Relaxed structures from a DFT study of a free-standing 0.59 nm diameter [100] nanowire of RhSi (P213); 10 atoms per repeat

They can include metastable forms, forms that only their symmetry keeps from distorting, and reference structures, such as a clean host or a free molecule. Many lattices were held, and may come from another functional.

A wire (5 Rh and 5 Si atoms), relaxed in PBEsol:
10
Lattice="4.6857 0 0 0 16.6 0 0 -8.3 14.376" pbc="T F F"
Si 3.67 4.45 5.435
Rh 1.324 4.049 5.561
Si 1.26 1.892 6.305
Rh 3.603 2.419 6.512
Si 2.135 5.921 6.741
Rh 4.489 6.149 6.752
Rh 1.196 2.972 8.315
Si 3.536 3.18 8.682
Si 0.386 5.146 8.715
Rh 2.717 5.323 8.863

A wire (5 Rh and 5 Si atoms), relaxed in r2SCAN:
10
Lattice="4.6857 0 0 0 16.6 0 0 -8.3 14.376" pbc="T F F"
Si 3.677 4.464 5.403
Rh 1.335 4.052 5.526
Si 1.261 1.91 6.314
Rh 3.604 2.443 6.521
Si 2.152 5.909 6.728
Rh 4.506 6.147 6.751
Rh 1.185 2.951 8.344
Si 3.529 3.171 8.714
Si 0.368 5.131 8.717
Rh 2.699 5.322 8.862
